Relaxed point defects in CaTi2O5 (Pmmn)

Each is one defect in a periodic cell, named by the atoms that it adds and removes. Nearby atoms may have rearranged, and its site needn't be the most stable one. Unless it was free, the lattice is the bulk crystal's, which may come from another functional.

Ni in place of one Ti atom (Ca12NiO60Ti23, charge -3, atomic moments summing to 1 μB), loosely relaxed in r2SCAN:
96
Lattice="0 0 9.8044 10.8216 0 0 0 11.5994 0" pbc="T T T"
O 4.496 7.263 0.233
O 8.126 7.264 0.226
O 0.899 10.168 0.245
O 4.522 10.13 0.278
O 8.105 10.129 0.275
Ca 0.908 2.866 0.728
Ca 4.516 2.864 0.695
Ca 8.116 2.86 0.689
Ni 0.797 6.987 1.563
Ti 4.486 6.886 1.922
Ti 8.148 6.891 1.913
Ti 0.904 10.405 1.96
Ti 4.508 10.427 1.977
Ti 8.12 10.428 1.973
O 4.528 0.842 2.343
O 8.106 0.84 2.34
O 2.774 2.848 2.284
O 9.857 2.844 2.281
O 6.324 2.854 2.286
O 0.907 4.717 2.281
O 4.531 4.868 2.256
O 8.116 4.877 2.261
O 0.904 0.883 2.371
O 2.753 6.617 2.636
O 6.322 6.648 2.608
O 9.918 6.626 2.596
O 0.899 8.678 2.567
O 4.516 8.66 2.646
O 8.123 8.659 2.642
O 2.716 10.718 2.615
O 9.913 10.716 2.62
O 6.316 10.686 2.659
Ti 6.321 4.65 2.948
Ti 9.966 4.67 2.947
Ti 2.712 1.13 3.021
Ti 6.316 1.108 3.023
Ti 9.921 1.122 3.022
Ti 2.676 4.69 2.952
Ca 2.643 8.532 4.182
Ca 6.315 8.648 4.224
Ca 9.985 8.55 4.191
O 6.315 4.335 4.647
O 9.932 4.342 4.648
O 2.714 1.48 4.712
O 6.317 1.474 4.707
O 9.917 1.475 4.713
O 2.701 4.351 4.653
O 0.9 10.13 5.039
O 4.512 10.122 5.102
O 8.114 10.123 5.101
O 4.54 7.256 5.166
O 8.101 7.254 5.155
O 0.9 7.258 5.319
Ca 0.906 2.984 5.609
Ca 4.5 2.964 5.598
Ca 8.128 2.957 5.6
Ti 0.9 10.534 6.725
Ti 4.503 10.489 6.787
Ti 8.116 10.489 6.786
Ti 4.523 6.952 6.867
Ti 8.104 6.951 6.858
Ti 0.901 6.984 7.038
O 0.904 0.95 7.153
O 4.516 0.92 7.16
O 8.114 0.919 7.161
O 6.314 2.934 7.18
O 2.717 2.952 7.187
O 9.908 2.951 7.187
O 4.52 4.931 7.217
O 8.102 4.932 7.212
O 0.899 4.932 7.294
O 2.703 10.769 7.441
O 9.919 10.768 7.442
O 9.869 6.712 7.547
O 4.517 8.743 7.532
O 8.103 8.741 7.528
O 0.901 8.839 7.479
O 6.311 10.744 7.481
O 2.752 6.713 7.553
O 6.314 6.711 7.585
Ti 2.711 1.166 7.845
Ti 6.316 1.152 7.849
Ti 9.922 1.165 7.844
Ti 2.711 4.708 7.943
Ti 6.31 4.689 7.919
Ti 9.908 4.708 7.941
Ca 2.658 8.719 9.131
Ca 6.307 8.719 9.128
Ca 9.966 8.728 9.12
O 2.711 1.46 9.548
O 9.922 1.462 9.548
O 6.316 1.458 9.552
O 2.742 4.303 9.62
O 6.317 4.317 9.607
O 9.885 4.308 9.62
O 0.889 7.245 9.557

Ni in place of one Ti atom (Ca12NiO60Ti23, charge +1, atomic moments summing to 0.9 μB), loosely relaxed in r2SCAN:
96
Lattice="0 0 9.8044 10.8216 0 0 0 11.5994 0" pbc="T T T"
O 4.518 7.278 0.216
O 8.109 7.277 0.216
O 4.506 10.145 0.222
O 8.121 10.144 0.222
O 0.903 9.875 0.309
Ca 0.903 2.878 0.61
O 0.904 7.407 0.6
Ca 4.506 2.905 0.664
Ca 8.121 2.905 0.664
Ti 4.513 6.962 1.905
Ti 8.115 6.962 1.904
Ti 4.511 10.484 1.91
Ti 8.117 10.484 1.91
Ti 0.903 10.404 1.975
O 0.903 0.833 2.25
O 4.494 0.905 2.283
O 8.133 0.905 2.283
O 2.637 2.93 2.262
O 6.314 2.927 2.26
O 9.991 2.93 2.261
O 4.5 4.949 2.31
O 8.129 4.949 2.311
O 0.904 5.061 2.295
Ni 0.904 6.909 2.276
O 2.696 6.726 2.602
O 6.314 6.691 2.579
O 9.933 6.726 2.602
O 4.527 8.717 2.613
O 8.101 8.717 2.612
O 2.702 10.71 2.612
O 9.926 10.71 2.612
O 6.314 10.752 2.574
O 0.904 8.667 2.751
Ti 2.691 1.14 2.954
Ti 9.936 1.141 2.954
Ti 6.313 1.156 2.958
Ti 2.72 4.678 2.974
Ti 6.314 4.684 2.983
Ti 9.908 4.678 2.974
Ca 6.314 8.703 4.219
Ca 2.75 8.7 4.258
Ca 9.877 8.7 4.257
O 2.691 1.473 4.639
O 6.314 1.475 4.645
O 9.936 1.473 4.639
O 2.713 4.341 4.658
O 6.313 4.342 4.666
O 9.915 4.341 4.659
O 0.903 7.237 5.118
O 4.504 7.252 5.12
O 8.123 7.251 5.12
O 0.903 10.097 5.143
O 4.523 10.134 5.126
O 8.104 10.134 5.126
Ca 0.903 2.89 5.563
Ca 4.511 2.888 5.572
Ca 8.115 2.888 5.572
Ti 0.902 6.911 6.807
Ti 4.511 6.915 6.81
Ti 8.115 6.915 6.809
Ti 0.903 10.432 6.832
Ti 4.517 10.464 6.814
Ti 8.111 10.463 6.814
O 0.903 0.843 7.194
O 4.509 0.868 7.193
O 8.118 0.868 7.193
O 2.697 2.882 7.165
O 6.313 2.887 7.167
O 9.93 2.882 7.165
O 0.903 4.915 7.187
O 4.508 4.907 7.186
O 8.119 4.907 7.186
O 2.703 6.669 7.518
O 6.313 6.662 7.483
O 9.924 6.669 7.518
O 4.523 8.688 7.505
O 8.104 8.687 7.505
O 2.707 10.695 7.509
O 6.314 10.714 7.507
O 9.92 10.695 7.509
O 0.903 8.659 7.574
Ti 2.706 1.117 7.872
Ti 6.313 1.127 7.884
Ti 9.92 1.117 7.871
Ti 2.71 4.649 7.864
Ti 9.917 4.649 7.864
Ti 6.313 4.653 7.869
Ca 2.779 8.71 9.102
Ca 6.314 8.711 9.104
Ca 9.848 8.71 9.102
O 2.701 1.451 9.561
O 6.313 1.469 9.571
O 9.927 1.45 9.561
O 2.696 4.333 9.557
O 6.314 4.331 9.559
O 9.931 4.333 9.556

Ni in place of one Ti atom (Ca12NiO60Ti23, charge +3, atomic moments summing to 2.7 μB), loosely relaxed in r2SCAN:
96
Lattice="0 0 9.8044 10.8216 0 0 0 11.5994 0" pbc="T T T"
O 0.9 10.196 0.007
O 4.506 10.127 0.157
O 8.119 10.127 0.157
O 4.399 7.257 0.261
O 8.224 7.258 0.261
Ca 0.902 2.944 0.623
Ca 4.502 2.95 0.656
Ca 8.123 2.95 0.656
O 0.92 7.708 1.04
Ti 0.902 10.718 1.649
Ti 4.501 10.474 1.837
Ti 8.125 10.474 1.837
Ti 4.487 6.956 1.947
Ti 8.134 6.956 1.946
O 0.901 0.97 2.142
O 0.91 8.517 2.089
O 4.482 0.854 2.29
O 8.144 0.854 2.29
O 2.689 2.929 2.292
O 6.313 2.912 2.278
O 9.936 2.929 2.292
O 4.503 4.959 2.329
O 8.121 4.96 2.327
O 6.311 6.733 2.516
O 2.608 10.673 2.494
O 6.313 10.706 2.486
O 10.018 10.672 2.495
O 4.458 8.732 2.604
O 8.166 8.732 2.604
O 0.902 4.92 2.695
Ti 2.704 1.139 2.941
Ti 6.313 1.128 2.938
Ti 9.922 1.139 2.942
O 2.679 6.662 2.876
O 9.947 6.664 2.869
Ti 6.312 4.665 2.997
Ni 0.903 6.725 3.004
Ti 2.795 4.602 3.125
Ti 9.83 4.602 3.122
Ca 6.313 8.757 4.177
Ca 2.838 8.875 4.306
Ca 9.786 8.875 4.306
O 2.682 1.403 4.63
O 6.313 1.419 4.627
O 9.945 1.403 4.63
O 6.312 4.315 4.673
O 2.826 4.251 4.799
O 9.798 4.252 4.797
O 0.899 7.302 4.889
O 4.513 7.284 5.063
O 8.112 7.282 5.062
O 0.902 10.082 5.107
O 4.57 10.196 5.119
O 8.055 10.197 5.119
Ca 0.901 2.797 5.603
Ca 4.542 2.795 5.629
Ca 8.083 2.795 5.629
Ti 0.9 6.886 6.665
Ti 4.512 6.903 6.756
Ti 8.11 6.902 6.756
Ti 0.902 10.432 6.806
Ti 4.541 10.47 6.824
Ti 8.084 10.471 6.823
O 0.9 4.928 7.085
O 0.901 0.815 7.21
O 2.685 2.841 7.208
O 9.938 2.841 7.208
O 6.312 2.863 7.229
O 4.508 4.912 7.2
O 8.115 4.912 7.2
O 4.511 0.85 7.259
O 8.113 0.85 7.258
O 2.67 6.67 7.403
O 9.952 6.67 7.403
O 6.311 6.663 7.46
O 0.901 8.601 7.47
O 4.522 8.665 7.468
O 8.101 8.664 7.467
O 2.711 10.667 7.465
O 9.914 10.667 7.464
O 6.313 10.699 7.555
Ti 2.701 4.633 7.82
Ti 9.922 4.633 7.82
Ti 2.7 1.09 7.928
Ti 9.925 1.09 7.927
Ti 6.311 4.653 7.886
Ti 6.312 1.111 7.972
Ca 2.775 8.749 9.012
Ca 9.848 8.749 9.011
Ca 6.312 8.649 9.077
O 2.655 4.38 9.523
O 9.97 4.379 9.523
O 2.692 1.44 9.615
O 9.932 1.441 9.615
O 6.312 4.369 9.582
O 6.313 1.461 9.653
